Relaxed structures: HfSi on CdS(10-10)

The contact is strained to fit the semiconductor's face, in one or more orientations, and the learned potential PET-MAD chose the terminations. DFT then relaxed each cell, with the semiconductor's middle held.

A periodic cell with two interfaces (Cd38Hf40S43Si32), relaxed in r2SCAN:
153
Lattice="0 6.7775 0 -12.511 0 0 -0.2019 1.3693 38.1285" pbc="T T T"
S -12.511 0.837 0.602
S -8.341 0.837 0.602
S -4.17 0.837 0.602
Cd -12.511 3.392 0.602
Cd -8.341 3.392 0.602
Cd -4.17 3.392 0.602
S -12.511 4.226 3.01
S -8.341 4.226 3.01
S -4.17 4.226 3.01
Cd -12.511 6.781 3.01
Cd -8.341 6.781 3.01
Cd -4.17 6.781 3.01
S -10.426 0.837 4.214
S -6.256 0.837 4.214
S -2.085 0.837 4.214
Cd -10.426 3.392 4.214
Cd -6.256 3.392 4.214
Cd -2.085 3.392 4.214
Cd -2.124 6.602 6.539
Cd -10.4 6.653 6.526
S -10.399 4.125 6.636
S -6.252 4.275 6.645
Cd -6.209 6.803 6.612
S -2.144 4.063 6.7
S -8.349 1.058 7.525
S -4.128 0.918 7.733
S -12.513 0.48 7.784
Cd -12.484 2.982 7.915
Cd -8.301 3.612 8.01
Cd -4.265 3.48 8.067
Cd -12.393 5.21 9.321
Cd -8.429 7.094 9.847
Cd -4.042 6.75 10.021
S -5.037 4.404 10.438
S -8.258 4.697 10.421
Cd -12.468 2.439 10.84
S -1.982 5.363 10.781
S -11.045 6 11.344
S -6.294 0.841 11.384
S -3.034 1.94 11.485
S -9.473 2.008 11.456
Hf -6.583 5.241 12.378
Hf -3.51 4.235 12.504
Hf -9.677 4.261 12.56
Hf -0.433 5.234 12.726
Hf -10.83 0.886 13.281
Hf -4.511 0.944 13.32
Hf -7.652 1.815 13.325
Hf -1.396 1.901 13.42
Si -11.834 3.344 14.104
Si -5.639 3.357 14.067
Si -8.755 6.193 14.102
Si -2.535 6.201 14.152
Si -6.551 6.7 14.795
Si -9.688 2.791 14.857
Si -3.449 2.828 14.861
Si -0.295 6.748 14.864
Hf -7.645 4.259 15.627
Hf -1.391 4.269 15.668
Hf -10.768 5.269 15.675
Hf -4.535 5.258 15.669
Hf -8.671 0.872 16.392
Hf -2.425 0.893 16.422
Hf -11.811 1.885 16.413
Hf -5.558 1.863 16.379
Si -6.648 6.166 17.246
Si -9.76 3.361 17.265
Si -3.522 3.363 17.263
Si -0.392 6.174 17.266
Si -7.551 2.785 17.924
Si -10.676 6.762 17.94
Si -4.432 6.751 17.937
Si -1.299 2.792 17.952
Hf -11.772 4.267 18.763
Hf -5.529 4.269 18.767
Hf -8.649 5.273 18.773
Hf -2.401 5.273 18.78
Hf -6.556 0.876 19.509
Hf -0.292 0.883 19.528
Hf -9.679 1.883 19.529
Hf -3.418 1.884 19.526
Si -7.644 3.357 20.369
Si -1.386 3.369 20.372
Si -10.771 6.167 20.363
Si -4.519 6.187 20.359
Si -11.678 2.788 21.041
Si -5.429 2.789 21.029
Si -8.55 6.76 21.039
Si -2.297 6.755 21.055
Hf -9.643 4.258 21.905
Hf -3.39 4.29 21.883
Hf -6.523 5.28 21.861
Hf -0.253 5.279 21.92
Hf -10.654 0.885 22.633
Hf -4.423 0.886 22.638
Hf -1.289 1.887 22.636
Hf -7.532 1.869 22.66
Si -5.503 3.402 23.424
Si -8.61 6.159 23.446
Si -11.745 3.327 23.488
Si -2.372 6.234 23.525
Si -9.533 2.798 24.229
Si -3.359 2.836 24.163
Si -6.408 6.696 24.187
Si -12.632 6.756 24.204
Hf -1.272 4.279 24.933
Hf -7.494 4.273 25.022
Hf -10.645 5.262 24.974
Hf -4.324 5.257 25.097
Hf -5.477 1.887 25.667
Hf -8.606 7.557 25.72
Hf -11.604 1.895 25.835
Cd -1.991 1.36 25.856
S -12.101 4.226 26.907
S -5.589 4.108 26.973
S -8.849 5.234 27.014
S -4.049 7.205 27.084
Cd -2.453 4.893 27.592
S -9.919 1.761 27.838
Hf -10.986 6.231 27.937
Cd -6.537 6.579 27.946
Cd -7.401 2.515 27.982
S -0.513 7.6 27.984
S -2.33 5.396 30.147
Cd -2.128 1.138 30.227
Cd -10.565 1.511 30.445
Cd -6.371 1.663 30.355
S -10.647 5.662 30.352
S -6.413 5.758 30.394
S -4.14 2.173 31.479
S -0.201 2.225 31.512
Cd -4.383 4.725 31.493
Cd -0.292 4.771 31.508
Cd -8.462 4.859 31.484
S -8.551 2.337 31.634
Cd -8.543 1.372 33.915
Cd -4.372 1.372 33.915
Cd -0.202 1.372 33.915
S -8.543 5.595 33.915
S -4.372 5.595 33.915
S -0.202 5.595 33.915
S -10.628 2.207 35.119
S -6.457 2.207 35.119
S -2.287 2.207 35.119
Cd -10.628 4.761 35.119
Cd -6.457 4.761 35.119
Cd -2.287 4.761 35.119
Cd -10.628 1.372 37.527
Cd -6.457 1.372 37.527
Cd -2.287 1.372 37.527
S -10.628 5.595 37.527
S -6.457 5.595 37.527
S -2.287 5.595 37.527
